Relaxed structures from a DFT study of an O vacancy holding one H in amorphous In-Ga oxide (In:Ga = 1:2)

They can include metastable forms and reference structures, such as a clean host or a free molecule. Learned potentials proposed many of the starting structures, and made any amorphous part.

A periodic cell (Ga48HIn24O107, charge +1), relaxed in r2SCAN:
180
Lattice="13.0655 0 0 0 13.0655 0 0 0 13.0655" pbc="T T T"
O 4.283 7.677 0.111
O 7.353 8.933 0.233
Ga 1.854 10.053 0.415
O 7.441 4.109 0.5
O 12.226 8.088 0.508
Ga 7.537 2.272 0.589
O 3.853 2.659 0.739
O 9.339 1.99 0.898
O 1.254 0.775 0.958
O 11.703 5.274 1.052
O 2.841 5.699 1.12
Ga 0.599 5.206 1.226
O 6.609 6.579 1.328
O 11.31 10.985 1.319
In 3.349 0.503 1.411
O 7.86 12.142 1.356
Ga 12.778 12.283 1.444
O 1.923 8.587 1.529
O 11.777 2.482 1.783
Ga 3.2 4.003 1.794
Ga 3.326 7.407 1.813
O 1.308 11.268 1.795
O 1.377 3.697 1.906
Ga 7.511 5.16 2.019
Ga 9.51 11.3 2.013
Ga 7.251 8.489 2.063
O 5.622 9.48 2.051
O 6.597 1.754 2.167
Ga 12.768 8.027 2.291
O 4.96 12.399 2.335
Ga 10.372 1.515 2.417
O 8.9 9.656 2.483
O 0.586 6.443 2.615
Ga 6.727 12.982 2.607
In 0.578 2.006 2.736
Ga 10.902 5.653 2.723
O 9.187 5.112 2.773
O 10.038 12.809 2.919
O 11.049 7.493 2.955
O 12.702 0.077 3.064
Ga 4.816 10.683 3.136
O 2.612 1.07 3.305
O 4.235 6.95 3.261
O 4.129 3.663 3.381
Ga 1.561 10.419 3.418
Ga 5.842 2.88 3.482
O 7.913 7.534 3.491
O 0.091 9.296 3.538
O 6.838 4.39 3.583
Ga 9.586 8.378 3.824
O 11.822 4.732 4.016
O 3.253 10.17 3.98
O 10.08 2.077 4.182
O 7.598 12.702 4.174
In 0.548 5.791 4.601
O 12.772 2.092 4.728
In 8.283 5.618 4.712
O 1.645 4.068 4.788
O 5.524 11.049 4.791
Ga 13.047 0.176 4.885
O 5.466 1.692 4.867
O 0.88 11.402 4.922
In 9.565 0.219 4.956
Ga 3.943 7.007 5.014
O 10.223 9.732 4.968
Ga 11.16 3.361 5.076
Ga 3.423 4.057 5.084
In 12.133 10.284 5.096
In 3.428 0.797 5.162
O 2.113 7.13 5.269
O 9.667 7.071 5.318
Ga 7.15 11.487 5.535
O 9.538 4.253 5.8
O 4.407 5.36 5.909
O 11.619 12.445 5.852
O 4.899 8.237 5.979
O 7.505 9.631 5.954
O 1.406 0.611 6.054
O 6.988 6.328 6.186
In 4.232 10.187 6.173
O 3.223 2.639 6.345
O 12.589 6.518 6.256
O 8.944 11.856 6.312
Ga 6.469 1.622 6.434
In 0.938 2.756 6.445
O 8.374 1.543 6.529
Ga 6.654 8.096 6.522
O 3.668 12.358 6.649
Ga 10.757 6.775 6.698
O 12.029 3.515 6.798
O 12.968 9.468 6.815
O 6.79 3.548 6.884
In 9.3 9.838 6.938
O 6.573 12.709 6.897
In 1.396 7.939 7.009
In 1.629 11.652 6.975
Ga 8.656 3.336 7.078
Ga 5.884 5.166 7.15
O 2.527 9.769 7.344
O 1.434 4.705 7.546
O 10.408 8.26 7.777
Ga 11.627 12.365 7.806
O 5.254 1.438 7.855
Ga 12.796 5.358 7.911
Ga 5.062 12.511 8.002
Ga 3.921 2.598 8.097
O 10.949 5.63 8.127
O 5.13 10.619 8.106
In 8.493 13.016 8.067
O 10.798 10.74 8.226
O 10.554 0.681 8.269
O 3.061 7.275 8.314
O 7.058 8.316 8.311
Ga 11.926 9.171 8.294
O 0.26 12.086 8.4
O 0.434 1.984 8.48
O 4.22 4.329 8.555
Ga 2.707 5.498 8.632
O 0.211 7.161 8.632
In 11.512 2.582 8.674
O 9.508 3.265 8.723
O 6.413 5.717 8.844
H 2.961 1.435 8.858
O 8.221 11.125 8.972
In 3.208 9.072 9.487
O 7.684 1.127 9.607
Ga 7.574 7.089 9.609
In 6.54 9.999 9.584
O 12.412 4.346 9.703
Ga 1.566 1.496 9.769
O 12.685 9.403 9.931
O 5.147 12.79 9.862
Ga 10.823 5.591 9.997
O 9.07 6.162 10.084
O 2.48 10.975 10.055
Ga 8.79 2.465 10.233
O 2.019 5.317 10.302
In 9.761 10.645 10.314
In 5.705 4.516 10.363
Ga 0.297 7.713 10.405
In 0.412 11.329 10.443
O 8.172 8.847 10.548
Ga 6.135 1.113 10.604
O 11.425 11.956 10.573
O 4.958 2.532 10.679
O 4.888 9.351 10.706
O 1.016 0.254 10.974
O 7.576 3.601 10.953
O 11.842 6.854 11.027
O 2.124 2.73 11.069
Ga 0.709 4.179 11.085
O 1.96 8.076 11.096
O 10.28 1.841 11.163
In 3.993 11.751 11.29
O 6.79 6.482 11.394
Ga 10.641 0.088 11.716
O 10.476 4.691 11.765
O 9.094 12.142 11.81
O 6.139 11.301 11.941
Ga 3.679 2.291 12.007
O 4.535 5.171 11.983
In 8.458 5.257 11.96
In 2.725 6.331 12.036
O 10.285 9.513 12.003
O 12.84 2.84 12.063
Ga 8.756 8.453 12.256
O 3.755 0.464 12.394
O 6.903 1.042 12.372
Ga 0.436 1.192 12.46
O 0.781 5.468 12.491
O 0.343 10.502 12.474
Ga 7.476 12.313 12.627
Ga 11.284 6.56 12.78
Ga 5.64 6.415 12.853
In 5.347 9.56 12.912
In 10.993 3.094 12.99
O 9.454 6.907 12.98
Ga 11.761 9.801 13.012
O 3.506 10.666 13.042
O 11.948 0.249 13.051

A periodic cell (Ga48HIn24O107, charge +1), relaxed in HSE06:
180
Lattice="13.0655 0 0 0 13.0655 0 0 0 13.0655" pbc="T T T"
O 4.292 7.69 0.112
O 7.342 8.915 0.226
Ga 1.837 10.042 0.4
O 7.469 4.108 0.499
O 12.211 8.095 0.511
Ga 7.544 2.275 0.6
O 3.836 2.66 0.735
O 9.34 1.995 0.917
O 1.272 0.793 0.951
O 11.7 5.29 1.055
O 2.871 5.694 1.119
Ga 0.577 5.188 1.242
O 6.605 6.573 1.328
O 11.288 10.987 1.302
In 3.358 0.523 1.417
O 7.86 12.161 1.372
Ga 12.752 12.268 1.443
O 1.902 8.566 1.5
O 11.778 2.467 1.763
Ga 3.198 4.002 1.801
Ga 3.321 7.407 1.8
O 1.278 11.257 1.773
O 1.379 3.706 1.941
Ga 7.519 5.163 2.013
Ga 9.501 11.309 2.015
Ga 7.254 8.5 2.061
O 5.641 9.509 2.053
O 6.597 1.765 2.176
Ga 12.8 8.029 2.278
Ga 10.376 1.516 2.422
O 4.961 12.414 2.354
O 8.902 9.662 2.473
O 0.589 6.435 2.621
Ga 6.725 12.995 2.619
In 0.578 1.99 2.71
Ga 10.907 5.667 2.726
O 9.188 5.145 2.778
O 10.038 12.811 2.927
O 11.072 7.502 2.95
O 12.712 0.068 3.055
Ga 4.823 10.695 3.146
O 2.622 1.066 3.306
O 4.207 7.003 3.273
O 4.133 3.677 3.387
Ga 1.562 10.449 3.408
Ga 5.847 2.895 3.491
O 7.926 7.549 3.484
O 0.11 9.305 3.526
O 6.855 4.394 3.578
Ga 9.603 8.377 3.798
O 11.824 4.74 4.013
O 3.25 10.207 3.964
O 10.099 2.064 4.189
O 7.592 12.698 4.184
In 0.55 5.8 4.607
O 12.796 2.095 4.699
In 8.293 5.635 4.708
O 1.651 4.099 4.822
O 5.532 11.021 4.808
Ga 13.042 0.185 4.878
O 5.468 1.708 4.874
O 10.253 9.742 4.928
O 0.877 11.408 4.922
In 9.551 0.218 4.952
Ga 3.94 7.019 5.025
Ga 11.16 3.368 5.063
Ga 3.427 4.069 5.091
In 12.162 10.271 5.087
In 3.425 0.811 5.161
O 2.114 7.125 5.306
O 9.686 7.074 5.308
Ga 7.142 11.493 5.556
O 9.531 4.252 5.789
O 11.623 12.444 5.845
O 4.422 5.367 5.909
O 1.404 0.616 6.044
O 4.899 8.247 5.988
O 7.516 9.639 5.996
O 6.999 6.34 6.182
In 4.233 10.193 6.191
O 3.219 2.642 6.336
O 12.593 6.497 6.26
O 8.943 11.862 6.316
Ga 6.47 1.63 6.441
In 0.934 2.76 6.43
O 8.375 1.542 6.532
Ga 6.651 8.102 6.531
O 3.67 12.378 6.643
Ga 10.771 6.768 6.693
O 12.021 3.487 6.774
O 12.957 9.438 6.802
O 6.8 3.551 6.882
In 9.35 9.84 6.868
O 6.578 12.729 6.903
In 1.413 7.957 7.029
In 1.64 11.675 6.963
Ga 8.663 3.332 7.071
Ga 5.906 5.171 7.142
O 2.523 9.793 7.339
O 1.43 4.686 7.573
O 10.418 8.268 7.746
Ga 11.624 12.359 7.79
O 5.245 1.452 7.853
Ga 12.81 5.371 7.924
Ga 5.065 12.53 8.005
Ga 3.909 2.608 8.085
O 10.965 5.633 8.131
O 5.15 10.648 8.084
In 8.496 13.019 8.072
O 10.78 10.742 8.214
O 10.559 0.672 8.273
O 7.006 8.284 8.33
Ga 11.916 9.193 8.285
O 3.051 7.286 8.351
O 0.253 12.05 8.381
O 0.427 1.972 8.461
In 11.516 2.581 8.635
O 4.202 4.326 8.57
O 0.242 7.14 8.632
O 9.517 3.246 8.716
Ga 2.696 5.499 8.652
O 6.416 5.69 8.848
H 2.954 1.44 8.856
O 8.196 11.167 9.021
In 3.192 9.054 9.545
In 6.538 9.982 9.543
O 7.68 1.133 9.605
Ga 7.567 7.072 9.616
O 12.405 4.326 9.703
Ga 1.548 1.499 9.762
O 12.702 9.386 9.906
O 5.133 12.802 9.869
Ga 10.825 5.572 10.003
O 9.078 6.16 10.078
O 2.472 10.95 10.09
Ga 8.791 2.462 10.231
O 2.013 5.296 10.319
In 9.728 10.651 10.326
In 5.7 4.503 10.361
Ga 0.294 7.699 10.398
In 0.403 11.319 10.435
O 8.162 8.85 10.534
Ga 6.137 1.114 10.609
O 11.41 11.928 10.578
O 4.963 2.531 10.708
O 4.894 9.396 10.698
O 7.578 3.61 10.935
O 0.997 0.248 10.953
O 11.859 6.822 11.037
O 2.112 2.708 11.074
Ga 0.697 4.164 11.093
O 1.953 8.037 11.107
O 10.248 1.815 11.191
In 3.999 11.745 11.299
O 6.811 6.49 11.397
Ga 10.64 0.067 11.72
O 10.464 4.665 11.766
O 9.095 12.126 11.846
In 8.461 5.249 11.948
Ga 3.667 2.269 12.008
O 4.551 5.206 11.96
In 2.721 6.301 12.047
O 10.275 9.498 11.985
O 6.109 11.331 12.005
O 12.83 2.815 12.056
Ga 8.74 8.444 12.239
O 3.745 0.452 12.407
O 6.918 1.052 12.374
Ga 0.442 1.174 12.454
O 0.8 5.427 12.514
O 0.327 10.477 12.455
Ga 7.472 12.324 12.644
Ga 5.65 6.439 12.845
Ga 11.278 6.57 12.787
In 5.345 9.576 12.927
O 11.962 0.226 13.042
In 10.984 3.063 12.971
O 9.451 6.902 12.954
Ga 11.741 9.799 13.002
O 3.489 10.644 13.029

A periodic cell (Ga48HIn24O107, net moment 1 μB), relaxed in r2SCAN:
180
Lattice="13.0655 0 0 0 13.0655 0 0 0 13.0655" pbc="T T T"
O 4.295 7.675 0.105
O 7.359 8.921 0.239
Ga 1.849 10.046 0.415
O 7.463 4.116 0.507
O 12.232 8.089 0.507
Ga 7.552 2.279 0.589
O 3.848 2.61 0.691
O 1.233 0.743 0.922
O 9.351 1.993 0.908
O 11.724 5.271 1.028
O 2.873 5.667 1.085
Ga 0.621 5.179 1.171
O 6.622 6.582 1.349
O 11.327 11.009 1.323
In 3.333 0.462 1.381
O 7.873 12.148 1.38
Ga 12.808 12.319 1.417
O 1.879 8.535 1.476
Ga 3.219 3.962 1.746
O 11.78 2.5 1.808
Ga 3.307 7.381 1.78
O 1.325 11.267 1.797
O 1.395 3.667 1.853
Ga 7.541 5.167 2.027
Ga 9.53 11.307 2.024
Ga 7.273 8.491 2.07
O 5.652 9.491 2.063
O 6.619 1.76 2.169
Ga 12.854 8.02 2.266
O 4.967 12.404 2.338
Ga 10.382 1.521 2.431
O 8.936 9.647 2.465
O 0.615 6.404 2.583
Ga 6.732 12.991 2.62
In 0.588 2.01 2.738
Ga 10.935 5.652 2.712
O 9.212 5.132 2.785
O 10.046 12.818 2.938
O 11.107 7.489 2.958
O 12.726 0.077 3.063
Ga 4.829 10.688 3.138
O 4.223 6.992 3.238
O 2.615 1.061 3.272
O 4.156 3.656 3.328
Ga 1.563 10.46 3.439
Ga 5.869 2.886 3.487
O 7.939 7.54 3.498
O 0.124 9.293 3.534
O 6.868 4.394 3.591
Ga 9.627 8.363 3.804
O 11.835 4.73 4.014
O 3.259 10.175 3.964
O 10.088 2.086 4.197
O 7.599 12.696 4.184
In 0.557 5.794 4.591
O 12.781 2.095 4.736
O 1.647 4.07 4.733
In 8.29 5.624 4.736
O 5.534 11.035 4.793
Ga 13.046 0.18 4.888
O 5.504 1.688 4.859
O 10.233 9.738 4.943
O 0.879 11.403 4.947
In 9.549 0.233 4.97
Ga 3.428 4.071 5.026
Ga 3.938 7.015 4.993
In 3.452 0.82 5.132
Ga 11.185 3.365 5.087
In 12.15 10.27 5.092
O 9.684 7.076 5.325
O 2.106 7.151 5.255
Ga 7.134 11.503 5.562
O 9.558 4.258 5.815
O 4.425 5.372 5.835
O 11.607 12.444 5.838
O 1.422 0.614 6.034
O 4.893 8.243 5.966
O 7.487 9.632 5.983
O 6.977 6.32 6.213
In 4.215 10.188 6.165
O 3.251 2.653 6.255
O 12.595 6.503 6.254
O 8.931 11.854 6.319
O 8.366 1.543 6.538
Ga 6.433 1.654 6.484
In 0.986 2.756 6.456
Ga 6.636 8.089 6.542
O 3.69 12.347 6.579
Ga 10.772 6.766 6.71
O 12.067 3.527 6.809
O 12.922 9.401 6.803
O 6.809 3.547 6.901
In 9.308 9.824 6.899
O 6.555 12.735 6.92
In 1.387 7.928 7.012
In 1.671 11.717 7.008
Ga 8.676 3.329 7.088
Ga 5.854 5.146 7.186
O 2.498 9.782 7.335
O 1.473 4.729 7.496
O 10.388 8.248 7.786
Ga 11.608 12.348 7.784
O 5.144 1.455 7.852
Ga 12.815 5.322 7.897
Ga 5.022 12.548 8.008
Ga 3.776 2.635 8.131
O 10.97 5.628 8.139
O 5.085 10.64 8.101
In 8.485 13.023 8.073
O 10.765 10.734 8.213
O 10.557 0.671 8.266
O 3.084 7.281 8.295
O 7.008 8.321 8.338
Ga 11.895 9.188 8.296
O 4.345 4.416 8.429
O 0.222 12.009 8.38
O 0.484 1.95 8.463
Ga 2.756 5.492 8.591
O 0.264 7.093 8.645
In 11.572 2.542 8.682
O 9.561 3.263 8.722
O 6.52 5.696 8.865
H 2.819 0.343 9.008
O 8.195 11.154 8.99
In 3.205 9.061 9.472
O 7.695 1.172 9.589
Ga 1.701 1.262 9.634
Ga 7.599 7.103 9.617
In 6.518 10.031 9.566
O 12.459 4.323 9.689
O 12.684 9.367 9.919
O 5.265 12.722 9.877
Ga 10.846 5.563 10.004
O 9.116 6.212 10.109
O 2.452 10.916 10.097
Ga 8.826 2.481 10.231
In 5.725 4.494 10.333
O 2.165 5.175 10.28
In 9.713 10.626 10.335
Ga 0.3 7.685 10.397
In 0.385 11.301 10.448
O 8.18 8.885 10.547
Ga 6.161 1.107 10.603
O 11.387 11.896 10.586
O 4.977 2.52 10.684
O 4.874 9.406 10.71
O 0.854 0.226 10.927
O 2.095 2.556 11.032
O 7.599 3.605 10.955
Ga 0.781 4.091 11.031
O 11.855 6.83 11.037
O 1.977 8.016 11.067
O 10.3 1.822 11.159
In 4.011 11.702 11.262
O 6.85 6.553 11.425
Ga 10.647 0.066 11.716
O 10.469 4.649 11.739
O 9.083 12.142 11.826
Ga 3.663 2.221 11.961
O 4.606 5.184 11.967
In 8.474 5.259 11.956
In 2.765 6.285 11.996
O 10.277 9.495 12.027
O 6.134 11.3 12.007
O 12.867 2.87 12.104
Ga 8.748 8.428 12.253
O 3.747 0.404 12.367
O 6.918 1.046 12.378
Ga 0.446 1.199 12.402
O 0.835 5.425 12.433
O 0.334 10.489 12.484
Ga 7.476 12.315 12.655
Ga 11.293 6.577 12.785
Ga 5.678 6.434 12.856
In 5.352 9.561 12.939
In 11.009 3.073 12.988
O 9.466 6.895 12.999
Ga 11.749 9.804 13.03
O 11.927 0.285 13.056
O 3.504 10.653 13.059

A periodic cell (Ga48HIn24O107, net moment 1 μB), relaxed in HSE06:
180
Lattice="13.0655 0 0 0 13.0655 0 0 0 13.0655" pbc="T T T"
O 4.311 7.694 0.108
O 7.353 8.918 0.238
Ga 1.835 10.037 0.406
O 7.489 4.116 0.505
O 12.225 8.107 0.516
Ga 7.558 2.281 0.6
O 3.82 2.613 0.679
O 1.239 0.746 0.918
O 9.35 1.999 0.927
O 11.717 5.291 1.02
O 2.915 5.664 1.078
Ga 0.594 5.159 1.18
O 6.626 6.581 1.349
O 11.308 11.016 1.311
In 3.339 0.485 1.388
O 7.871 12.165 1.397
Ga 12.792 12.311 1.418
O 1.87 8.522 1.46
Ga 3.216 3.963 1.748
O 11.781 2.487 1.784
Ga 3.313 7.382 1.767
O 1.296 11.252 1.783
O 1.395 3.678 1.887
Ga 7.548 5.171 2.02
Ga 9.524 11.318 2.027
Ga 7.279 8.508 2.074
O 5.67 9.52 2.07
O 6.616 1.77 2.175
Ga 12.883 8.022 2.26
Ga 10.385 1.524 2.436
O 4.966 12.419 2.358
O 8.938 9.657 2.465
O 0.615 6.395 2.584
Ga 6.729 13.003 2.632
In 0.584 1.997 2.714
Ga 10.937 5.664 2.71
O 9.212 5.165 2.791
O 10.042 12.823 2.946
O 11.123 7.496 2.95
O 12.732 0.074 3.057
Ga 4.837 10.701 3.151
O 2.622 1.061 3.271
O 4.159 3.668 3.33
O 4.196 7.037 3.25
Ga 1.565 10.48 3.435
Ga 5.872 2.9 3.493
O 7.949 7.558 3.498
O 0.145 9.293 3.532
O 6.883 4.398 3.584
Ga 9.642 8.362 3.787
O 11.837 4.738 4.005
O 3.258 10.213 3.957
O 10.108 2.075 4.204
O 7.592 12.696 4.196
In 0.558 5.804 4.594
O 12.803 2.1 4.712
In 8.295 5.642 4.736
O 1.652 4.101 4.763
O 5.545 11.011 4.81
Ga 13.04 0.188 4.883
O 5.504 1.705 4.864
O 10.266 9.741 4.914
O 0.874 11.408 4.947
In 9.537 0.234 4.967
Ga 3.432 4.082 5.027
Ga 3.935 7.027 5.004
In 3.447 0.831 5.129
Ga 11.186 3.374 5.074
In 12.179 10.255 5.09
O 2.106 7.146 5.29
O 9.7 7.075 5.319
Ga 7.129 11.509 5.582
O 9.549 4.256 5.804
O 4.436 5.378 5.83
O 11.61 12.448 5.832
O 1.42 0.616 6.024
O 4.893 8.253 5.975
O 7.498 9.638 6.026
O 3.247 2.655 6.241
O 6.982 6.326 6.216
In 4.217 10.195 6.182
O 12.597 6.483 6.256
O 8.931 11.86 6.322
In 0.984 2.76 6.442
O 8.366 1.543 6.54
Ga 6.434 1.66 6.485
Ga 6.633 8.092 6.552
O 3.691 12.364 6.572
Ga 10.784 6.763 6.709
O 12.063 3.513 6.785
O 12.916 9.373 6.797
In 9.351 9.827 6.839
O 6.815 3.55 6.906
O 6.561 12.753 6.925
In 1.404 7.946 7.032
In 1.68 11.739 7.004
Ga 8.678 3.327 7.082
Ga 5.863 5.147 7.189
O 2.497 9.804 7.33
O 1.473 4.708 7.52
O 5.139 1.467 7.846
O 10.398 8.258 7.758
Ga 11.605 12.345 7.769
Ga 12.826 5.327 7.903
Ga 5.025 12.567 8.009
Ga 3.768 2.643 8.112
O 10.986 5.631 8.147
O 5.108 10.67 8.081
In 8.488 13.027 8.078
O 10.748 10.737 8.199
O 10.561 0.664 8.27
O 3.078 7.291 8.33
Ga 11.885 9.211 8.289
O 0.467 1.932 8.437
O 4.338 4.42 8.425
O 6.966 8.291 8.356
O 0.213 11.975 8.364
In 11.571 2.546 8.641
Ga 2.746 5.494 8.607
O 0.3 7.068 8.645
O 9.566 3.245 8.715
O 6.514 5.68 8.879
H 2.791 0.335 8.975
O 8.172 11.199 9.041
In 3.192 9.041 9.53
In 6.518 10.018 9.526
Ga 1.671 1.248 9.62
O 7.692 1.178 9.589
Ga 7.596 7.087 9.623
O 12.457 4.301 9.685
O 12.699 9.346 9.898
O 5.239 12.742 9.885
Ga 10.849 5.54 10.013
O 9.125 6.212 10.102
O 2.444 10.892 10.127
Ga 8.827 2.482 10.232
In 5.716 4.471 10.325
O 2.17 5.15 10.293
Ga 0.299 7.667 10.389
In 9.679 10.626 10.354
In 0.376 11.286 10.441
O 8.179 8.899 10.533
Ga 6.165 1.107 10.609
O 11.371 11.861 10.595
O 4.979 2.516 10.71
O 4.884 9.445 10.699
O 0.834 0.211 10.913
O 7.594 3.614 10.936
O 2.085 2.528 11.018
Ga 0.776 4.071 11.031
O 11.877 6.791 11.052
O 1.972 7.975 11.078
O 10.265 1.789 11.185
In 4.013 11.696 11.269
O 6.897 6.596 11.444
Ga 10.642 0.04 11.72
O 10.441 4.594 11.714
O 4.638 5.234 11.932
In 8.478 5.251 11.941
O 9.084 12.118 11.867
Ga 3.645 2.194 11.954
In 2.768 6.252 12.004
O 10.268 9.472 12.018
O 12.86 2.845 12.097
O 6.103 11.331 12.064
Ga 8.725 8.411 12.235
O 3.732 0.389 12.384
O 6.933 1.055 12.38
Ga 0.446 1.178 12.396
O 0.862 5.378 12.452
O 0.321 10.468 12.469
Ga 7.472 12.324 12.673
Ga 5.698 6.469 12.846
Ga 11.294 6.614 12.799
O 11.935 0.261 13.047
In 10.999 3.039 12.962
O 9.468 6.887 12.972
In 5.352 9.582 12.958
Ga 11.73 9.812 13.023
O 3.488 10.631 13.046

A periodic cell (Ga48HIn24O107, charge -1), relaxed in r2SCAN:
180
Lattice="13.0655 0 0 0 13.0655 0 0 0 13.0655" pbc="T T T"
O 3.53 10.65 0.013
O 4.303 7.675 0.117
O 7.381 8.932 0.225
Ga 1.862 10.054 0.403
O 7.482 4.114 0.519
O 12.227 8.116 0.507
Ga 7.547 2.274 0.597
O 3.937 2.615 0.787
O 1.27 0.784 0.866
O 9.345 1.973 0.909
O 11.737 5.291 1.032
O 2.885 5.659 1.1
Ga 0.629 5.189 1.182
O 11.336 11.078 1.264
Ga 12.864 12.389 1.325
In 3.339 0.452 1.412
O 6.643 6.589 1.355
O 1.863 8.518 1.431
O 7.868 12.149 1.385
O 11.763 2.504 1.802
O 1.397 3.67 1.849
Ga 3.226 3.962 1.795
Ga 3.304 7.384 1.779
O 1.374 11.312 1.765
Ga 7.558 5.171 2.034
O 5.676 9.496 2.041
Ga 9.555 11.328 1.995
Ga 7.303 8.51 2.057
O 6.636 1.77 2.192
Ga 12.902 8.041 2.25
Ga 10.372 1.53 2.446
O 8.978 9.653 2.424
O 4.974 12.409 2.372
O 0.636 6.413 2.595
Ga 6.74 12.996 2.633
In 0.576 2.013 2.72
Ga 10.952 5.661 2.712
O 9.223 5.162 2.803
O 10.041 12.828 2.943
O 12.756 0.07 3.022
O 11.149 7.495 2.97
Ga 4.845 10.675 3.13
O 2.599 1.084 3.27
O 4.212 7.025 3.25
O 4.155 3.679 3.387
Ga 1.564 10.547 3.436
Ga 5.872 2.909 3.5
O 7.969 7.568 3.494
O 0.143 9.347 3.489
O 6.878 4.415 3.599
Ga 9.665 8.378 3.777
O 3.257 10.18 3.93
O 11.841 4.722 4.008
O 10.067 2.091 4.207
O 7.593 12.686 4.199
In 0.557 5.789 4.6
O 12.766 2.082 4.719
O 1.642 4.065 4.743
In 8.297 5.669 4.755
O 5.575 10.932 4.78
Ga 13.062 0.162 4.869
O 5.51 1.709 4.865
O 10.267 9.775 4.885
In 9.541 0.223 4.979
Ga 3.922 7.015 5.007
O 0.893 11.43 4.965
In 3.455 0.865 5.119
Ga 11.177 3.365 5.089
Ga 3.415 4.059 5.095
In 12.196 10.283 5.091
O 2.094 7.15 5.276
O 9.697 7.125 5.355
Ga 7.124 11.488 5.577
O 9.547 4.272 5.809
O 11.584 12.462 5.811
O 4.408 5.382 5.868
O 1.43 0.63 6.016
O 4.864 8.246 5.987
O 7.491 9.609 6.006
In 4.161 10.191 6.138
O 6.958 6.324 6.229
O 3.236 2.647 6.307
O 12.599 6.453 6.273
O 8.918 11.832 6.329
O 3.771 12.341 6.446
O 8.347 1.545 6.536
Ga 6.408 1.667 6.506
In 0.96 2.734 6.458
Ga 6.603 8.091 6.571
Ga 10.801 6.791 6.736
O 12.042 3.514 6.809
O 12.838 9.27 6.758
In 9.346 9.773 6.814
O 6.805 3.554 6.916
O 6.548 12.728 6.922
In 1.385 7.933 7.042
Ga 8.671 3.331 7.079
Ga 5.827 5.133 7.207
In 1.782 11.887 7.2
O 2.461 9.81 7.358
O 1.471 4.668 7.52
O 10.399 8.259 7.818
Ga 11.552 12.352 7.752
O 5.123 1.45 7.856
Ga 12.816 5.292 7.911
Ga 4.992 12.556 7.988
O 5.046 10.651 8.103
In 8.451 13.022 8.074
O 10.969 5.629 8.152
O 10.662 10.749 8.215
O 10.513 0.668 8.257
Ga 3.682 2.539 8.27
O 3.104 7.251 8.301
Ga 11.88 9.289 8.303
O 0.086 11.754 8.309
O 0.396 1.81 8.404
O 6.956 8.326 8.365
O 4.322 4.348 8.451
Ga 2.751 5.46 8.601
In 11.554 2.527 8.701
O 9.545 3.263 8.719
O 0.334 7.014 8.668
H 2.522 12.92 8.661
O 6.476 5.714 8.879
O 8.12 11.252 9.115
Ga 1.869 1.329 9.432
In 3.212 9.036 9.477
O 7.642 1.193 9.579
Ga 7.579 7.114 9.633
In 6.494 10.052 9.575
O 12.466 4.309 9.682
O 12.703 9.36 9.912
O 5.169 12.756 9.877
Ga 10.836 5.558 10.01
O 9.101 6.213 10.104
Ga 8.789 2.484 10.221
O 2.441 10.835 10.191
In 5.697 4.483 10.326
O 2.201 5.101 10.301
In 9.692 10.651 10.341
Ga 0.297 7.676 10.386
In 0.397 11.342 10.429
O 8.185 8.891 10.537
Ga 6.127 1.094 10.614
O 11.399 11.905 10.568
O 4.974 2.528 10.743
O 4.884 9.368 10.719
O 1.062 0.256 10.788
O 7.582 3.625 10.954
O 11.854 6.821 11.038
O 10.26 1.812 11.136
Ga 0.771 4.098 11.068
O 1.979 7.978 11.065
O 2.05 2.56 11.341
In 3.981 11.72 11.286
O 6.859 6.58 11.444
Ga 10.687 0.077 11.711
O 10.456 4.639 11.739
O 9.131 12.14 11.889
O 12.788 2.863 12.025
O 4.622 5.185 11.985
In 8.471 5.265 11.955
In 2.773 6.264 11.999
O 10.296 9.49 11.999
O 6.151 11.307 11.976
Ga 3.704 2.245 12.058
Ga 8.764 8.428 12.234
Ga 0.65 1.296 12.26
O 3.818 0.413 12.424
O 6.927 1.045 12.378
O 0.83 5.447 12.445
O 0.348 10.517 12.477
Ga 7.491 12.316 12.652
Ga 11.304 6.593 12.792
O 12.046 0.326 12.945
Ga 5.687 6.44 12.868
In 5.372 9.559 12.917
In 10.992 3.029 12.963
O 9.475 6.901 12.998
Ga 11.757 9.832 13.013
